Relaxed surfaces of Pt3Ge (I4/mcm)

Miller indices refer to the conventional cell with roughly a = 5.5 Å, c = 8.0 Å. A slab's termination, or an adsorbate's site, needn't be the most stable one. Unless it was free, the lattice is the bulk crystal's, which may come from another functional.

A (101) slab with H added as an adsorbate (Ge12HPt36), relaxed in r2SCAN with the first 24 atoms held:
49
Lattice="-8.2965 4.8581 0 -8.2965 -4.8581 0 0 0 21.5742" pbc="T T F"
Ge -11.289 -0.119 5.937
Ge -5.758 -0.119 5.937
Ge -0.227 -0.119 5.937
Pt -10.105 -2.232 5.96
Pt -4.574 -2.232 5.96
Pt -7.34 2.626 5.96
Pt -13.753 -0.184 6.213
Pt -8.222 -0.184 6.213
Pt -2.691 -0.184 6.213
Pt -7.298 -2.838 6.36
Pt -10.063 2.02 6.36
Pt -4.532 2.02 6.36
Pt -9.355 -3.886 8.134
Pt -12.121 0.972 8.134
Pt -6.59 0.972 8.134
Pt -11.062 -1.642 8.4
Ge -8.296 -1.642 8.4
Pt -5.531 -1.642 8.4
Ge -11.062 3.216 8.4
Pt -8.296 3.216 8.4
Ge -5.531 3.216 8.4
Pt -14.886 0.603 8.667
Pt -9.355 0.603 8.667
Pt -3.824 0.603 8.667
Pt -12.785 -0.496 10.387
Pt -7.236 -0.514 10.389
Pt -1.712 -0.503 10.378
Pt -8.243 -3.136 10.611
Pt -11.024 1.718 10.601
Pt -5.493 1.707 10.623
Ge -5.696 -3.187 10.799
Ge -8.452 1.667 10.784
Ge -2.918 1.671 10.784
Pt -10.085 -0.992 10.923
Pt -4.539 -1.012 10.926
Pt -7.324 3.868 10.925
Pt -12.203 -1.976 12.774
Pt -6.637 -1.915 12.825
Pt -9.451 2.842 12.79
Pt -14.067 0.181 12.91
Pt -8.458 0.188 12.87
Pt -2.929 0.192 12.868
Ge -8.246 -4.765 13.129
Pt -9.354 -2.626 13.071
Ge -10.903 0.08 13.15
Ge -5.381 0.209 13.102
Pt -12.091 2.182 13.117
Pt -6.624 2.271 13.079
H -5.485 -3.104 13.832

A (101) slab with H added as an adsorbate (Ge12HPt36), relaxed in r2SCAN with the first 24 atoms held:
49
Lattice="-8.2965 4.8581 0 -8.2965 -4.8581 0 0 0 21.5742" pbc="T T F"
Ge -11.289 -0.119 5.937
Ge -5.758 -0.119 5.937
Ge -0.227 -0.119 5.937
Pt -10.105 -2.232 5.96
Pt -4.574 -2.232 5.96
Pt -7.34 2.626 5.96
Pt -13.753 -0.184 6.213
Pt -8.222 -0.184 6.213
Pt -2.691 -0.184 6.213
Pt -7.298 -2.838 6.36
Pt -10.063 2.02 6.36
Pt -4.532 2.02 6.36
Pt -9.355 -3.886 8.134
Pt -12.121 0.972 8.134
Pt -6.59 0.972 8.134
Pt -11.062 -1.642 8.4
Ge -8.296 -1.642 8.4
Pt -5.531 -1.642 8.4
Ge -11.062 3.216 8.4
Pt -8.296 3.216 8.4
Ge -5.531 3.216 8.4
Pt -14.886 0.603 8.667
Pt -9.355 0.603 8.667
Pt -3.824 0.603 8.667
Pt -12.768 -0.492 10.374
Pt -7.252 -0.497 10.379
Pt -1.729 -0.497 10.393
Pt -8.261 -3.138 10.599
Pt -11.025 1.715 10.62
Pt -5.485 1.729 10.599
Ge -5.695 -3.168 10.772
Ge -8.459 1.67 10.798
Ge -2.92 1.659 10.811
Pt -10.074 -1.02 10.94
Pt -4.557 -0.973 10.932
Pt -7.326 3.863 10.913
Pt -12.217 -1.908 12.75
Pt -6.701 -1.997 12.779
Pt -13.996 0.207 12.849
Pt -9.455 2.881 12.785
Pt -8.483 0.189 12.876
Pt -3.027 0.187 12.932
Pt -9.344 -2.719 13.14
Ge -16.415 0.053 13.148
Ge -5.483 0.105 13.147
Ge -10.934 0.185 13.11
Pt -6.615 2.229 13.061
Pt -12.161 2.262 13.072
H -10.649 -3.47 14.057

A (101) slab with H added as an adsorbate (Ge12HPt36), relaxed in r2SCAN with the first 24 atoms held:
49
Lattice="-8.2965 4.8581 0 -8.2965 -4.8581 0 0 0 21.5742" pbc="T T F"
Ge -11.289 -0.119 5.937
Ge -5.758 -0.119 5.937
Ge -0.227 -0.119 5.937
Pt -10.105 -2.232 5.96
Pt -4.574 -2.232 5.96
Pt -7.34 2.626 5.96
Pt -13.753 -0.184 6.213
Pt -8.222 -0.184 6.213
Pt -2.691 -0.184 6.213
Pt -7.298 -2.838 6.36
Pt -10.063 2.02 6.36
Pt -4.532 2.02 6.36
Pt -9.355 -3.886 8.134
Pt -12.121 0.972 8.134
Pt -6.59 0.972 8.134
Pt -11.062 -1.642 8.4
Ge -8.296 -1.642 8.4
Pt -5.531 -1.642 8.4
Ge -11.062 3.216 8.4
Pt -8.296 3.216 8.4
Ge -5.531 3.216 8.4
Pt -14.886 0.603 8.667
Pt -9.355 0.603 8.667
Pt -3.824 0.603 8.667
Pt -12.798 -0.515 10.378
Pt -7.263 -0.502 10.386
Pt -1.71 -0.499 10.381
Pt -8.267 -3.152 10.615
Pt -11.025 1.72 10.599
Pt -5.516 1.688 10.645
Ge -5.713 -3.21 10.815
Ge -8.47 1.661 10.813
Ge -2.942 1.665 10.79
Pt -10.106 -1 10.93
Pt -4.566 -1.026 10.905
Pt -7.317 3.83 10.929
Pt -12.246 -1.989 12.775
Pt -6.697 -1.956 12.783
Pt -9.479 2.899 12.788
Pt -14.049 0.189 12.884
Pt -8.542 0.18 12.878
Pt -2.978 0.18 12.858
Ge -8.204 -4.73 13.118
Pt -9.399 -2.637 13.066
Ge -10.993 0.099 13.149
Ge -5.42 0.133 13.091
Pt -12.169 2.201 13.058
Pt -6.662 2.217 13.164
H -6.955 2.067 14.689

A (101) slab with S added as an adsorbate (Ge12Pt36S), relaxed in r2SCAN with the first 24 atoms held:
49
Lattice="-8.2965 4.8581 0 -8.2965 -4.8581 0 0 0 21.5742" pbc="T T F"
Ge -11.289 -0.119 5.937
Ge -5.758 -0.119 5.937
Ge -0.227 -0.119 5.937
Pt -10.105 -2.232 5.96
Pt -4.574 -2.232 5.96
Pt -7.34 2.626 5.96
Pt -13.753 -0.184 6.213
Pt -8.222 -0.184 6.213
Pt -2.691 -0.184 6.213
Pt -7.298 -2.838 6.36
Pt -10.063 2.02 6.36
Pt -4.532 2.02 6.36
Pt -9.355 -3.886 8.134
Pt -12.121 0.972 8.134
Pt -6.59 0.972 8.134
Pt -11.062 -1.642 8.4
Ge -8.296 -1.642 8.4
Pt -5.531 -1.642 8.4
Ge -11.062 3.216 8.4
Pt -8.296 3.216 8.4
Ge -5.531 3.216 8.4
Pt -14.886 0.603 8.667
Pt -9.355 0.603 8.667
Pt -3.824 0.603 8.667
Pt -12.759 -0.54 10.397
Pt -7.246 -0.508 10.372
Pt -1.744 -0.486 10.413
Pt -8.248 -3.157 10.621
Pt -11.03 1.689 10.646
Pt -5.486 1.721 10.627
Ge -5.665 -3.17 10.73
Ge -8.435 1.683 10.755
Ge -2.943 1.697 10.777
Pt -4.547 -0.962 10.919
Pt -7.309 3.879 10.92
Pt -10.044 -1.026 10.971
Pt -6.662 -1.998 12.759
Pt -13.944 0.275 12.84
Pt -9.442 2.883 12.755
Pt -12.153 -1.765 12.856
Pt -8.415 0.23 12.858
Pt -3.016 0.209 12.935
Pt -9.191 -2.774 13.149
Ge -5.514 0.112 13.111
Ge -10.861 0.366 13.061
Pt -6.543 2.293 13.097
Pt -12.168 2.373 13.117
Ge -16.318 -0.032 13.22
S -11.046 -2.973 14.523

A (101) slab with S added as an adsorbate (Ge12Pt36S), relaxed in r2SCAN with the first 24 atoms held:
49
Lattice="-8.2965 4.8581 0 -8.2965 -4.8581 0 0 0 21.5742" pbc="T T F"
Ge -11.289 -0.119 5.937
Ge -5.758 -0.119 5.937
Ge -0.227 -0.119 5.937
Pt -10.105 -2.232 5.96
Pt -4.574 -2.232 5.96
Pt -7.34 2.626 5.96
Pt -13.753 -0.184 6.213
Pt -8.222 -0.184 6.213
Pt -2.691 -0.184 6.213
Pt -7.298 -2.838 6.36
Pt -10.063 2.02 6.36
Pt -4.532 2.02 6.36
Pt -9.355 -3.886 8.134
Pt -12.121 0.972 8.134
Pt -6.59 0.972 8.134
Pt -11.062 -1.642 8.4
Ge -8.296 -1.642 8.4
Pt -5.531 -1.642 8.4
Ge -11.062 3.216 8.4
Pt -8.296 3.216 8.4
Ge -5.531 3.216 8.4
Pt -14.886 0.603 8.667
Pt -9.355 0.603 8.667
Pt -3.824 0.603 8.667
Pt -12.831 -0.487 10.431
Pt -7.233 -0.484 10.362
Pt -1.707 -0.525 10.356
Pt -8.255 -3.154 10.614
Pt -5.462 1.752 10.626
Ge -5.657 -3.133 10.71
Pt -11.05 1.688 10.668
Ge -8.449 1.694 10.722
Ge -2.947 1.635 10.785
Pt -10.121 -1.043 10.887
Pt -4.542 -0.934 10.927
Pt -7.299 3.861 11.023
Pt -6.683 -2.017 12.737
Pt -9.423 2.879 12.727
Pt -8.445 0.117 12.81
Pt -11.921 -1.682 12.885
Pt -2.879 0.243 12.854
Pt -14.079 0.323 13.038
Ge -8.264 -4.684 13.135
Pt -9.344 -2.566 13.081
Ge -10.793 0.491 13.13
Pt -6.602 1.934 13.124
Pt -12.197 2.415 13.144
Ge -5.275 -0.093 13.268
S -13.627 -1.508 14.339
